Relaxed structures from a DFT study of W(NtBu)2(NMe2)2 adsorbed on bare Ir(111)

They can include metastable forms and reference structures, such as a clean host or a free molecule. Learned potentials proposed many of the starting structures, and made any amorphous part.

A slab (C12H30Ir100N4W), relaxed in r2SCAN+rVV10 with the first 50 atoms held:
147
Lattice="13.5546 0 0 -6.7773 11.7386 0 0 0 31" pbc="T T F"
Ir 0 1.565 5
Ir 2.711 1.565 5
Ir 5.422 1.565 5
Ir 8.133 1.565 5
Ir 10.844 1.565 5
Ir -1.355 3.913 5
Ir 1.355 3.913 5
Ir 4.066 3.913 5
Ir 6.777 3.913 5
Ir 9.488 3.913 5
Ir -2.711 6.261 5
Ir 0 6.261 5
Ir 2.711 6.261 5
Ir 5.422 6.261 5
Ir 8.133 6.261 5
Ir -4.066 8.608 5
Ir -1.355 8.608 5
Ir 1.355 8.608 5
Ir 4.066 8.608 5
Ir 6.777 8.608 5
Ir -5.422 10.956 5
Ir -2.711 10.956 5
Ir 0 10.956 5
Ir 2.711 10.956 5
Ir 5.422 10.956 5
Ir 1.355 0.783 7.213
Ir 4.066 0.783 7.213
Ir 6.777 0.783 7.213
Ir 9.488 0.783 7.213
Ir 12.199 0.783 7.213
Ir 0 3.13 7.213
Ir 2.711 3.13 7.213
Ir 5.422 3.13 7.213
Ir 8.133 3.13 7.213
Ir 10.844 3.13 7.213
Ir -1.355 5.478 7.213
Ir 1.355 5.478 7.213
Ir 4.066 5.478 7.213
Ir 6.777 5.478 7.213
Ir 9.488 5.478 7.213
Ir -2.711 7.826 7.213
Ir 0 7.826 7.213
Ir 2.711 7.826 7.213
Ir 5.422 7.826 7.213
Ir 8.133 7.826 7.213
Ir -4.066 10.174 7.213
Ir -1.355 10.174 7.213
Ir 1.355 10.174 7.213
Ir 4.066 10.174 7.213
Ir 6.777 10.174 7.213
Ir 0.004 0.008 9.381
Ir 2.71 0.004 9.381
Ir 6.777 2.346 9.388
Ir 9.489 2.345 9.386
Ir -1.353 2.352 9.389
Ir 1.355 2.377 9.425
Ir 4.065 2.35 9.389
Ir -2.705 4.7 9.386
Ir 2.701 4.706 9.401
Ir 5.417 4.695 9.388
Ir 8.134 4.696 9.382
Ir -1.34 7.039 9.411
Ir 4.065 7.05 9.375
Ir 6.77 7.045 9.386
Ir 9.486 7.043 9.382
Ir -2.702 9.386 9.389
Ir 0.024 9.372 9.423
Ir 2.7 9.383 9.402
Ir 5.415 9.389 9.39
Ir 8.128 9.394 9.377
Ir -1.352 11.732 9.384
Ir 1.355 11.733 9.388
Ir 4.067 11.734 9.383
Ir 0.016 4.709 9.458
Ir 1.354 7.036 9.459
Ir 4.106 3.911 11.541
Ir -2.764 6.254 11.544
Ir -4.08 8.623 11.547
Ir 4.103 8.608 11.541
Ir -0.012 1.547 11.565
Ir 2.716 1.534 11.55
Ir 5.434 1.551 11.558
Ir 8.131 1.566 11.563
Ir 10.839 1.553 11.565
Ir -1.389 3.87 11.56
Ir 6.791 3.911 11.559
Ir 9.475 3.901 11.557
Ir 2.761 6.261 11.643
Ir 5.423 6.26 11.562
Ir 8.115 6.26 11.556
Ir -1.374 8.629 11.552
Ir 6.79 8.612 11.56
Ir -5.422 10.951 11.56
Ir -2.713 10.953 11.563
Ir -0.003 10.969 11.563
Ir 2.716 10.976 11.553
Ir 5.43 10.961 11.561
Ir 1.4 3.881 11.696
Ir 1.375 8.622 11.703
Ir -0.131 6.234 11.779
H -3.096 6.854 13.724
N 1.729 4.042 13.791
H 3.867 4.11 13.759
N 1.649 8.46 13.807
H 3.785 8.471 13.807
N -0.267 6.198 13.937
H 3.155 2.486 14.036
H -2.277 4.387 13.965
W 1.583 6.247 13.971
H 3.017 10.068 14.059
H -0.253 3.462 14.172
C 3.04 3.558 14.241
H -2.096 8.178 14.326
H -0.367 8.879 14.255
C 2.935 8.994 14.276
H 0.712 10.28 14.337
H 0.942 2.187 14.42
C 0.741 3.257 14.546
C -2.481 7.19 14.573
C 0.623 9.207 14.552
C -1.404 6.161 14.908
C -2.106 4.796 14.967
H 3.138 3.731 15.316
H 10.468 4.93 15.428
H -3.162 7.282 15.422
H 3.019 8.838 15.354
H 0.803 3.511 15.613
H -1.55 4.074 15.561
N 2.296 6.249 15.591
H 0.764 9.049 15.628
H 4.835 5.501 16.009
H 4.744 7.262 16.053
C -0.862 6.462 16.308
H -0.466 7.474 16.375
H -0.071 5.762 16.573
C 4.498 6.352 16.602
C 2.988 6.265 16.856
H -1.677 6.359 17.027
H 3.045 4.097 17.171
H 2.755 8.412 17.21
H 5.045 6.358 17.548
C 2.666 4.994 17.66
C 2.519 7.465 17.694
H 1.589 4.885 17.799
H 1.442 7.419 17.858
H 3.133 5.059 18.644
H 3.018 7.451 18.665

A slab (C12H30Ir100N4W), relaxed in r2SCAN+rVV10 with the first 50 atoms held:
147
Lattice="13.5546 0 0 -6.7773 11.7386 0 0 0 31" pbc="T T F"
Ir 0 1.565 5
Ir 2.711 1.565 5
Ir 5.422 1.565 5
Ir 8.133 1.565 5
Ir 10.844 1.565 5
Ir -1.355 3.913 5
Ir 1.355 3.913 5
Ir 4.066 3.913 5
Ir 6.777 3.913 5
Ir 9.488 3.913 5
Ir -2.711 6.261 5
Ir 0 6.261 5
Ir 2.711 6.261 5
Ir 5.422 6.261 5
Ir 8.133 6.261 5
Ir -4.066 8.608 5
Ir -1.355 8.608 5
Ir 1.355 8.608 5
Ir 4.066 8.608 5
Ir 6.777 8.608 5
Ir -5.422 10.956 5
Ir -2.711 10.956 5
Ir 0 10.956 5
Ir 2.711 10.956 5
Ir 5.422 10.956 5
Ir 1.355 0.783 7.213
Ir 4.066 0.783 7.213
Ir 6.777 0.783 7.213
Ir 9.488 0.783 7.213
Ir 12.199 0.783 7.213
Ir 0 3.13 7.213
Ir 2.711 3.13 7.213
Ir 5.422 3.13 7.213
Ir 8.133 3.13 7.213
Ir 10.844 3.13 7.213
Ir -1.355 5.478 7.213
Ir 1.355 5.478 7.213
Ir 4.066 5.478 7.213
Ir 6.777 5.478 7.213
Ir 9.488 5.478 7.213
Ir -2.711 7.826 7.213
Ir 0 7.826 7.213
Ir 2.711 7.826 7.213
Ir 5.422 7.826 7.213
Ir 8.133 7.826 7.213
Ir -4.066 10.174 7.213
Ir -1.355 10.174 7.213
Ir 1.355 10.174 7.213
Ir 4.066 10.174 7.213
Ir 6.777 10.174 7.213
Ir 0.003 0 9.382
Ir 1.359 2.34 9.382
Ir 4.07 2.343 9.391
Ir 6.778 2.341 9.385
Ir 9.488 2.35 9.38
Ir -1.35 2.35 9.376
Ir -2.708 4.701 9.385
Ir 0.001 4.702 9.389
Ir 2.706 4.697 9.385
Ir 5.419 4.696 9.385
Ir 8.132 4.694 9.382
Ir -4.064 7.049 9.386
Ir -1.348 7.041 9.375
Ir 4.061 7.047 9.387
Ir 6.776 7.044 9.388
Ir 1.355 7.057 9.403
Ir -5.418 9.391 9.388
Ir -2.697 9.394 9.402
Ir 2.684 9.38 9.421
Ir 5.414 9.391 9.385
Ir -4.04 11.724 9.429
Ir 1.345 11.726 9.409
Ir 4.058 11.734 9.388
Ir -0.005 9.398 9.46
Ir -1.349 11.72 9.457
Ir 8.159 1.617 11.545
Ir 10.863 1.572 11.549
Ir -0.022 6.229 11.539
Ir -4.09 8.573 11.543
Ir -0.003 1.568 11.56
Ir 2.704 1.586 11.562
Ir 5.404 1.614 11.559
Ir -1.36 3.901 11.561
Ir 1.355 3.902 11.561
Ir 4.06 3.922 11.565
Ir 6.776 3.931 11.558
Ir 9.497 3.93 11.556
Ir 8.125 6.25 11.559
Ir -2.713 6.26 11.567
Ir 2.726 6.251 11.551
Ir 5.424 6.261 11.562
Ir -1.382 8.565 11.643
Ir 4.079 8.606 11.561
Ir 6.761 8.604 11.559
Ir -5.452 10.964 11.552
Ir 2.738 10.966 11.553
Ir 5.421 10.96 11.563
Ir 1.355 8.582 11.702
Ir -2.759 10.929 11.695
Ir 0.049 11.089 11.78
H 8.851 1.597 13.729
H 0.021 6.575 13.811
N 1.078 8.431 13.806
H -3.796 8.692 13.769
N -2.785 10.575 13.791
N 0.08 11.223 13.938
H 6.305 2.133 13.96
W -0.803 9.596 13.971
H -4.846 10.123 14.036
H 1.787 6.443 14.065
H 4.486 0.844 14.165
C -3.861 9.686 14.245
H 2.452 9.966 14.245
H 9.489 0.068 14.341
C 0.898 7.051 14.279
H 3.121 8.33 14.339
H 2.783 0.451 14.415
C 3.81 0.088 14.542
C 2.238 8.947 14.549
C 8.827 0.899 14.58
C 7.395 0.487 14.909
C 6.568 1.781 14.963
H -3.763 9.521 15.321
H 9.244 1.444 15.431
H 7.176 2.561 15.424
H 0.72 7.06 15.358
H 5.663 1.665 15.554
H 2.03 8.912 15.625
N -1.158 8.981 15.591
H -2.779 11.649 15.609
H -3.076 7.158 16.013
H -1.506 6.356 16.061
C 0.599 11.608 16.31
H 1.273 10.755 16.38
C -2.171 7.026 16.608
H -0.405 11.279 16.572
C -1.491 8.377 16.858
H 7.696 0.626 17.028
H 0.486 7.507 17.212
H -3.398 9.409 17.174
H -2.441 6.552 17.555
C -0.217 8.184 17.696
C -2.43 9.294 17.66
H -1.987 10.282 17.793
H 0.28 9.14 17.863
H -2.602 8.861 18.648
H -0.479 7.758 18.667

A slab (C12H30Ir100N4W), relaxed in r2SCAN+rVV10 with the first 50 atoms held:
147
Lattice="13.5546 0 0 -6.7773 11.7386 0 0 0 31" pbc="T T F"
Ir 0 1.565 5
Ir 2.711 1.565 5
Ir 5.422 1.565 5
Ir 8.133 1.565 5
Ir 10.844 1.565 5
Ir -1.355 3.913 5
Ir 1.355 3.913 5
Ir 4.066 3.913 5
Ir 6.777 3.913 5
Ir 9.488 3.913 5
Ir -2.711 6.261 5
Ir 0 6.261 5
Ir 2.711 6.261 5
Ir 5.422 6.261 5
Ir 8.133 6.261 5
Ir -4.066 8.608 5
Ir -1.355 8.608 5
Ir 1.355 8.608 5
Ir 4.066 8.608 5
Ir 6.777 8.608 5
Ir -5.422 10.956 5
Ir -2.711 10.956 5
Ir 0 10.956 5
Ir 2.711 10.956 5
Ir 5.422 10.956 5
Ir 1.355 0.783 7.213
Ir 4.066 0.783 7.213
Ir 6.777 0.783 7.213
Ir 9.488 0.783 7.213
Ir 12.199 0.783 7.213
Ir 0 3.13 7.213
Ir 2.711 3.13 7.213
Ir 5.422 3.13 7.213
Ir 8.133 3.13 7.213
Ir 10.844 3.13 7.213
Ir -1.355 5.478 7.213
Ir 1.355 5.478 7.213
Ir 4.066 5.478 7.213
Ir 6.777 5.478 7.213
Ir 9.488 5.478 7.213
Ir -2.711 7.826 7.213
Ir 0 7.826 7.213
Ir 2.711 7.826 7.213
Ir 5.422 7.826 7.213
Ir 8.133 7.826 7.213
Ir -4.066 10.174 7.213
Ir -1.355 10.174 7.213
Ir 1.355 10.174 7.213
Ir 4.066 10.174 7.213
Ir 6.777 10.174 7.213
Ir -0.001 0.006 9.388
Ir 5.421 0 9.383
Ir 8.135 0 9.383
Ir 10.847 0.006 9.385
Ir -1.347 2.376 9.428
Ir 1.349 2.365 9.402
Ir 4.062 2.351 9.378
Ir 6.779 2.35 9.384
Ir 9.495 2.351 9.386
Ir -2.685 4.691 9.424
Ir 2.692 4.693 9.416
Ir 5.42 4.698 9.377
Ir 8.14 4.695 9.39
Ir -4.062 7.04 9.389
Ir -1.342 7.028 9.403
Ir 1.345 7.029 9.417
Ir 4.058 7.039 9.395
Ir 6.776 7.045 9.378
Ir -2.713 9.39 9.376
Ir 0.001 9.386 9.378
Ir 2.712 9.389 9.378
Ir 5.421 9.39 9.379
Ir 8.127 9.388 9.373
Ir -4.068 11.737 9.376
Ir 0.01 4.701 9.503
Ir 2.735 1.528 11.528
Ir 4.106 3.912 11.538
Ir -2.746 6.277 11.548
Ir 1.373 8.649 11.542
Ir -1.371 8.65 11.53
Ir -0.005 1.52 11.55
Ir 10.833 1.538 11.559
Ir 5.433 1.558 11.557
Ir 8.117 1.552 11.554
Ir 6.776 3.911 11.555
Ir 9.465 3.912 11.558
Ir 2.744 6.28 11.572
Ir 5.427 6.263 11.562
Ir 8.121 6.274 11.559
Ir -4.075 8.614 11.556
Ir 4.071 8.611 11.564
Ir 6.779 8.608 11.556
Ir -5.421 10.944 11.555
Ir 5.422 10.941 11.561
Ir -2.713 10.954 11.556
Ir 0 10.968 11.557
Ir 2.715 10.958 11.559
Ir 1.423 3.847 11.764
Ir -1.408 3.88 11.811
Ir -0.017 6.358 11.77
H 9.296 3.464 13.58
H 10.837 1.464 13.811
N 1.714 3.473 13.845
N -0.182 6.798 13.855
H 0.517 1.72 13.972
H 3.822 3.352 13.956
N -1.474 3.905 13.982
H -2.3 6.678 13.993
H 0.805 8.665 13.969
H 2.264 1.441 14.115
W 0.14 4.78 14.133
H -1.636 8.318 14.124
H 3.161 4.982 14.203
H 1.858 7.257 14.222
C 1.446 2.125 14.383
C 2.995 3.924 14.406
C -1.473 7.266 14.396
C 0.865 7.662 14.419
C 9.667 3.903 14.53
H 9.659 4.99 14.454
C 11.048 1.832 14.829
C 11.042 3.355 14.888
H 12.016 1.427 15.131
H 8.928 3.591 15.273
H 10.27 1.425 15.478
H 1.367 2.188 15.475
H 2.992 3.746 15.485
H -1.452 7.173 15.489
H 0.704 7.75 15.497
N 0.515 4.975 15.857
C 11.315 3.782 16.328
H -2.256 4.868 16.416
H 3.062 5.525 16.644
H -1.273 3.419 16.667
H 2.127 7.01 16.828
H 10.537 3.367 16.971
C 0.976 5.192 17.21
C 2.28 6.008 17.226
H 2.051 3.305 17.403
H -0.318 6.912 17.526
H 0.352 3.211 17.889
C 1.24 3.842 17.897
C -0.085 5.962 18.011
H -1.003 5.387 18.111
H 2.631 6.104 18.256
H 1.531 4.01 18.936
H 0.297 6.177 19.011

The free adsorbate (C12H30N4W), relaxed in r2SCAN+rVV10:
47
C12H30N4W
W -0.122 -0.241 -0.705
C 2.701 2.66 -0.402
C 1.342 2.396 0.258
C 0.434 3.621 0.089
C 1.536 2.092 1.746
N 0.727 1.278 -0.4
H 2.57 2.872 -1.464
H 3.344 1.784 -0.301
H 3.197 3.513 0.066
H -0.543 3.429 0.536
H 0.876 4.496 0.572
H 0.291 3.844 -0.969
H 2.174 1.215 1.868
H 0.573 1.884 2.215
H 2.001 2.938 2.258
C -1.865 -0.647 2.714
C -0.892 -1.622 2.042
C 0.422 -1.677 2.829
C -1.518 -3.02 1.979
N -0.631 -1.179 0.702
H -1.427 0.352 2.754
H -2.795 -0.59 2.145
H -2.096 -0.97 3.731
H 1.128 -2.347 2.335
H 0.869 -0.684 2.882
H 0.248 -2.04 3.845
H -2.447 -2.994 1.406
H -1.739 -3.39 2.983
H -0.834 -3.719 1.494
C -2.963 -0.587 -1.689
N -1.752 0.212 -1.705
C -1.891 1.379 -2.554
H -3.197 -0.969 -2.691
H -2.854 -1.434 -1.014
H -3.82 0.015 -1.357
H -2.079 1.09 -3.597
H -0.988 1.985 -2.522
H -2.738 1.998 -2.227
C 2.155 -0.871 -2.6
N 1.097 -1.377 -1.746
C 1.049 -2.826 -1.751
H 2.202 0.215 -2.55
H 1.994 -1.165 -3.646
H 3.13 -1.276 -2.292
H 0.274 -3.186 -1.078
H 2.012 -3.248 -1.43
H 0.841 -3.211 -2.758

A slab (C12H30Ir100N4W), relaxed in rev-vdW-DF2 with the first 50 atoms held:
147
Lattice="13.6427 0 0 -6.8213 11.8149 0 0 0 31.2015" pbc="T T F"
Ir 0 1.575 5.032
Ir 2.729 1.575 5.032
Ir 5.457 1.575 5.032
Ir 8.186 1.575 5.032
Ir 10.914 1.575 5.032
Ir -1.364 3.938 5.032
Ir 1.364 3.938 5.032
Ir 4.092 3.938 5.032
Ir 6.821 3.938 5.032
Ir 9.55 3.938 5.032
Ir -2.729 6.302 5.032
Ir 0 6.302 5.032
Ir 2.729 6.302 5.032
Ir 5.457 6.302 5.032
Ir 8.186 6.302 5.032
Ir -4.092 8.664 5.032
Ir -1.364 8.664 5.032
Ir 1.364 8.664 5.032
Ir 4.092 8.664 5.032
Ir 6.821 8.664 5.032
Ir -5.457 11.027 5.032
Ir -2.729 11.027 5.032
Ir 0 11.027 5.032
Ir 2.729 11.027 5.032
Ir 5.457 11.027 5.032
Ir 1.364 0.788 7.26
Ir 4.092 0.788 7.26
Ir 6.821 0.788 7.26
Ir 9.55 0.788 7.26
Ir 12.278 0.788 7.26
Ir 0 3.15 7.26
Ir 2.729 3.15 7.26
Ir 5.457 3.15 7.26
Ir 8.186 3.15 7.26
Ir 10.914 3.15 7.26
Ir -1.364 5.514 7.26
Ir 1.364 5.514 7.26
Ir 4.092 5.514 7.26
Ir 6.821 5.514 7.26
Ir 9.55 5.514 7.26
Ir -2.729 7.877 7.26
Ir 0 7.877 7.26
Ir 2.729 7.877 7.26
Ir 5.457 7.877 7.26
Ir 8.186 7.877 7.26
Ir -4.092 10.24 7.26
Ir -1.364 10.24 7.26
Ir 1.364 10.24 7.26
Ir 4.092 10.24 7.26
Ir 6.821 10.24 7.26
Ir 0.003 0 9.442
Ir -1.359 2.365 9.437
Ir 1.367 2.355 9.443
Ir 6.821 2.357 9.443
Ir 9.55 2.365 9.44
Ir -2.725 4.731 9.445
Ir 0.001 4.732 9.447
Ir 2.724 4.728 9.445
Ir 5.454 4.727 9.446
Ir 8.185 4.725 9.442
Ir -4.09 7.093 9.444
Ir -1.358 7.087 9.435
Ir 4.087 7.093 9.447
Ir 6.82 7.09 9.448
Ir -5.454 9.452 9.447
Ir 5.449 9.452 9.445
Ir 4.084 11.81 9.448
Ir 4.096 2.359 9.451
Ir 1.363 7.104 9.466
Ir 2.7 9.441 9.483
Ir -2.714 9.456 9.465
Ir -0.005 9.459 9.523
Ir -4.065 11.8 9.489
Ir -1.358 11.794 9.52
Ir 1.352 11.803 9.471
Ir -0.004 1.578 11.636
Ir 2.72 1.597 11.636
Ir 5.439 1.626 11.634
Ir 8.212 1.631 11.618
Ir 10.932 1.583 11.624
Ir -1.369 3.928 11.636
Ir 1.362 3.928 11.636
Ir 4.085 3.948 11.64
Ir 6.82 3.958 11.633
Ir 9.558 3.956 11.632
Ir -2.732 6.301 11.642
Ir -0.025 6.271 11.613
Ir 2.743 6.292 11.626
Ir 5.458 6.303 11.637
Ir 8.177 6.292 11.635
Ir -4.117 8.628 11.615
Ir 4.106 8.662 11.635
Ir 6.805 8.661 11.633
Ir -5.488 11.034 11.627
Ir 2.756 11.038 11.627
Ir 5.456 11.032 11.639
Ir -1.392 8.621 11.72
Ir 1.362 8.638 11.777
Ir -2.777 10.999 11.771
Ir 0.051 11.166 11.865
H 8.932 1.561 13.829
H 0.045 6.627 13.918
N 1.094 8.497 13.897
H -3.82 8.766 13.873
N -2.797 10.654 13.884
H 6.372 2.146 14.037
N 0.084 11.3 14.035
W -0.806 9.662 14.059
H -4.871 10.212 14.125
H 4.533 0.857 14.238
H 1.826 6.507 14.153
C -3.881 9.77 14.346
H 2.477 10.05 14.295
C 0.929 7.113 14.379
H 3.151 8.406 14.426
H 9.556 0.044 14.514
H 2.816 0.473 14.494
C 3.848 0.102 14.625
C 2.262 9.031 14.626
C 8.886 0.89 14.71
C 7.44 0.489 15.017
C 6.621 1.795 15.053
H -3.79 9.621 15.433
H 7.233 2.58 15.522
H 0.769 7.125 15.469
H 9.287 1.464 15.559
H 5.7 1.692 15.637
N -1.166 9.031 15.685
H 2.059 9.022 15.712
H -2.786 11.748 15.702
H -3.066 7.172 16.083
H -1.475 6.383 16.152
C 0.572 11.688 16.424
H 1.238 10.82 16.508
C -2.16 7.051 16.693
H -0.447 11.373 16.678
C -1.498 8.417 16.953
H 7.718 0.633 17.15
H 0.504 7.576 17.313
H -3.441 9.402 17.273
H -2.438 6.571 17.644
C -0.222 8.237 17.803
C -2.459 9.318 17.756
H -2.041 10.328 17.879
H 0.26 9.207 17.99
H -0.486 7.788 18.772
H -2.615 8.887 18.757

A slab (C12H30Ir100N4W), relaxed in vdW-DF2 with the first 50 atoms held:
147
Lattice="14.0913 0 0 -7.0457 12.2034 0 0 0 32.2276" pbc="T T F"
Ir 0 1.627 5.198
Ir 2.818 1.627 5.198
Ir 5.637 1.627 5.198
Ir 8.455 1.627 5.198
Ir 11.273 1.627 5.198
Ir -1.409 4.068 5.198
Ir 1.409 4.068 5.198
Ir 4.227 4.068 5.198
Ir 7.045 4.068 5.198
Ir 9.864 4.068 5.198
Ir -2.818 6.509 5.198
Ir 0 6.509 5.198
Ir 2.818 6.509 5.198
Ir 5.637 6.509 5.198
Ir 8.455 6.509 5.198
Ir -4.227 8.949 5.198
Ir -1.409 8.949 5.198
Ir 1.409 8.949 5.198
Ir 4.227 8.949 5.198
Ir 7.045 8.949 5.198
Ir -5.637 11.39 5.198
Ir -2.818 11.39 5.198
Ir 0 11.39 5.198
Ir 2.818 11.39 5.198
Ir 5.637 11.39 5.198
Ir 1.409 0.814 7.499
Ir 4.227 0.814 7.499
Ir 7.045 0.814 7.499
Ir 9.864 0.814 7.499
Ir 12.682 0.814 7.499
Ir 0 3.254 7.499
Ir 2.818 3.254 7.499
Ir 5.637 3.254 7.499
Ir 8.455 3.254 7.499
Ir 11.273 3.254 7.499
Ir -1.409 5.695 7.499
Ir 1.409 5.695 7.499
Ir 4.227 5.695 7.499
Ir 7.045 5.695 7.499
Ir 9.864 5.695 7.499
Ir -2.818 8.136 7.499
Ir 0 8.136 7.499
Ir 2.818 8.136 7.499
Ir 5.637 8.136 7.499
Ir 8.455 8.136 7.499
Ir -4.227 10.577 7.499
Ir -1.409 10.577 7.499
Ir 1.409 10.577 7.499
Ir 4.227 10.577 7.499
Ir 7.045 10.577 7.499
Ir 0.002 0.001 9.744
Ir -1.407 2.445 9.739
Ir 1.41 2.433 9.744
Ir 7.041 2.433 9.741
Ir 9.862 2.445 9.742
Ir -2.818 4.891 9.749
Ir -0.003 4.89 9.748
Ir 2.81 4.885 9.748
Ir 5.631 4.885 9.748
Ir 8.452 4.884 9.745
Ir -4.225 7.328 9.742
Ir -1.405 7.328 9.737
Ir 4.217 7.329 9.748
Ir 7.042 7.326 9.75
Ir -5.632 9.767 9.75
Ir 5.625 9.765 9.747
Ir 4.214 12.199 9.749
Ir 4.229 2.435 9.753
Ir 1.403 7.342 9.774
Ir -2.799 9.771 9.775
Ir -0.011 9.768 9.838
Ir 2.776 9.751 9.797
Ir -4.194 12.187 9.803
Ir -1.404 12.177 9.837
Ir 1.387 12.188 9.787
Ir -0.006 1.632 12.016
Ir 11.29 1.639 12.004
Ir 2.807 1.657 12.012
Ir 5.619 1.687 12.008
Ir 8.488 1.702 11.99
Ir -1.415 4.057 12.015
Ir 1.406 4.06 12.016
Ir 4.217 4.081 12.022
Ir 7.044 4.091 12.012
Ir 9.873 4.093 12.014
Ir -2.818 6.522 12.025
Ir -0.037 6.475 11.979
Ir 2.837 6.498 12.002
Ir 5.636 6.512 12.016
Ir 8.446 6.5 12.013
Ir -4.254 8.903 11.983
Ir 4.247 8.949 12.012
Ir 7.028 8.949 12.014
Ir -5.674 11.401 12.003
Ir 2.847 11.401 12.004
Ir 5.633 11.397 12.02
Ir -1.434 8.914 12.16
Ir 1.404 8.906 12.194
Ir -2.881 11.356 12.187
Ir 0.072 11.568 12.302
H 9.309 1.366 14.401
N 1.111 8.785 14.392
N -2.863 11.03 14.382
H 0.049 6.916 14.482
H -3.918 9.157 14.466
H 6.766 2.164 14.573
W -0.817 10.011 14.575
H -4.947 10.599 14.644
N 0.105 11.654 14.591
H 4.717 0.859 14.711
H 1.814 6.775 14.664
H 2.551 10.311 14.751
C 0.939 7.386 14.906
C -3.974 10.162 14.89
H 3.01 0.504 14.992
H 3.167 8.67 14.966
C 4.031 0.126 15.111
C 2.304 9.325 15.121
H 2.785 12.111 15.246
C 9.198 0.789 15.32
C 7.712 0.454 15.595
C 6.927 1.797 15.586
H 0.826 7.418 15.991
H -3.894 10.079 15.975
H 9.573 1.408 16.139
H 5.967 1.71 16.091
H 7.516 2.548 16.118
N -1.196 9.361 16.207
H 2.09 9.374 16.195
H -2.818 12.179 16.18
H -1.722 6.736 16.637
H -3.247 7.629 16.647
C 0.561 12.056 17.021
H 1.166 11.156 17.124
C -2.336 7.43 17.215
H -0.471 11.812 17.269
C -1.561 8.748 17.488
H 7.968 0.593 17.739
H 0.348 7.703 17.84
H -3.391 9.933 17.826
H -2.612 6.949 18.157
C -0.282 8.45 18.323
C -2.444 9.722 18.322
H 0.305 9.358 18.471
H -1.925 10.666 18.495
H -0.569 8.062 19.303
H -2.666 9.271 19.292
